Relaxed structures from a DFT study of interstitial Fe in SiO2 (P3221)

They can include metastable forms, forms that only their symmetry keeps from distorting, and reference structures, such as a clean host or a free molecule. Many lattices were held, and may come from another functional. Learned potentials proposed many of the starting structures, and made any amorphous part.

A supercell with the defect (1 Fe, 96 O and 48 Si atoms, charge +1, net moment 3 μB), relaxed in HSE06:
145
Lattice="-12.2981 4.2602 0 -2.4596 -12.7805 0 7.3788 4.2602 10.8321" pbc="T T T"
Si -6.118 -10.488 0.039
Si -8.529 -6.259 0.001
Si -3.614 -6.264 0.02
Si -1.229 -2.058 0.006
Si -10.986 -1.991 0.017
Si -6.076 -2.015 -0.001
Si -8.477 2.193 0.041
O -4.599 -10.295 0.542
O -7.069 -6.028 0.636
O -12.072 2.527 0.623
O -11.966 -5.991 0.679
O -2.157 -6.004 0.651
O -9.534 -1.749 0.664
O -4.625 -1.747 0.651
O -7.055 2.364 0.748
O -2.155 -11.05 1.074
O -9.599 1.757 1.103
O -9.52 -6.783 1.164
O -4.619 -6.753 1.184
O -11.994 -2.498 1.169
O -7.077 -2.514 1.159
O -2.206 -2.529 1.179
O -4.563 1.841 1.29
Si -3.611 -10.783 1.727
Si -10.961 -6.53 1.831
Si -6.085 -6.524 1.814
Si -1.154 -6.518 1.806
Si -8.524 -2.257 1.815
Si -3.656 -2.256 1.835
Si -11.04 2.001 1.769
Si -6.034 1.983 1.932
O -1.695 0.616 2.346
O -11.514 -7.912 2.442
O -1.667 -7.914 2.423
O 0.739 -3.643 2.4
O -6.616 -7.9 2.461
O -9.042 -3.632 2.473
O -4.193 -3.624 2.476
O -6.47 0.588 2.603
O -3.537 -9.671 2.889
O 1.356 -1.146 2.925
O -10.875 -5.43 3.004
O -6.038 -5.411 2.983
O -1.104 -5.411 2.98
O -8.435 -1.128 2.963
O -3.541 -1.134 2.984
O -6.037 3.15 3.046
Si -2.613 -8.538 3.57
Si -9.97 -4.257 3.632
Si -5.106 -4.275 3.634
Si -0.164 -4.257 3.591
Si -2.581 0.024 3.562
Si -10.007 4.244 3.589
Si -7.524 -8.498 3.654
Si -7.511 -0.023 3.676
O -3.55 -7.4 4.219
O -1.082 -3.103 4.236
O 1.328 1.117 4.205
O -3.501 1.165 4.221
O -8.424 -7.346 4.332
O -6.05 -3.16 4.313
O -10.941 -3.13 4.252
O -8.461 1.137 4.262
O -1.697 -9.167 4.738
O 0.789 -4.872 4.741
O -1.583 -0.565 4.684
O -4.148 -4.901 4.771
O -9.035 -4.84 4.817
O -9.089 3.628 4.763
O -4.105 3.657 4.792
O -6.676 -0.677 4.892
Si -3.606 -6.287 5.382
Si 1.279 -6.256 5.393
Si -1.101 -1.944 5.358
Si 1.282 2.228 5.371
Si -8.537 2.263 5.416
Si -3.596 2.257 5.404
Si -8.521 -6.216 5.473
Si -6.129 -2.064 5.488
O -2.158 -6.037 6.035
O 0.354 -1.751 6.014
O 2.761 2.439 5.978
O -7.078 2.532 6.045
O -9.563 -1.769 6.051
O -4.679 -1.818 6.134
O -2.153 2.49 6.07
O -7.077 -5.95 6.156
O -2.126 -2.37 6.523
O -4.624 1.726 6.53
O -4.603 -6.797 6.552
O 0.298 -6.746 6.576
O -7.144 -2.599 6.644
O 2.783 -2.508 6.596
O 0.309 1.743 6.562
O -7.075 6.092 6.641
Si -6.02 -6.512 7.234
Si -1.164 -6.513 7.212
Si 1.314 -2.261 7.208
Si -8.6 -2.236 7.238
Si -3.555 -2.208 7.214
Si -6.067 2.003 7.186
Si -1.14 1.989 7.219
Si 3.715 1.98 7.186
O 0.773 -3.639 7.847
O -6.616 0.638 7.84
O -1.66 -7.899 7.862
O -3.902 -3.642 7.878
O -1.651 0.614 7.88
O 3.242 0.601 7.855
O -4.107 4.946 7.944
O 3.107 -7.851 7.969
O -5.956 3.119 8.345
O 3.649 3.134 8.332
O -1.109 -5.385 8.365
O 3.8 -5.371 8.377
O -5.816 -5.347 8.386
O -3.542 -1.112 8.393
O 1.362 -1.148 8.375
O -1.067 3.114 8.373
Si 2.063 -8.53 9.046
Si -4.777 -4.265 9.045
Si -0.169 -4.245 9.008
Si -7.521 0.008 9.01
Si -2.594 0.02 9.044
Si 2.307 -0.019 9.021
Si -0.127 4.245 9.018
Si -5.064 4.252 9.043
Fe -7.508 -4.269 9.053
O -5.819 -3.177 9.689
O 3.856 -3.15 9.72
O -1.098 -3.099 9.652
O 1.385 1.127 9.674
O -3.53 1.165 9.675
O -6.058 5.355 9.679
O -1.063 5.383 9.672
O 1.187 -7.41 9.755
O -6.536 -0.673 10.097
O 5.568 3.573 10.124
O -3.923 -4.89 10.227
O 0.748 -4.873 10.183
O -1.681 -0.611 10.215
O 3.248 -0.64 10.174
O 0.799 3.628 10.182
O -4.139 3.652 10.215
Si -6.008 -1.994 10.826
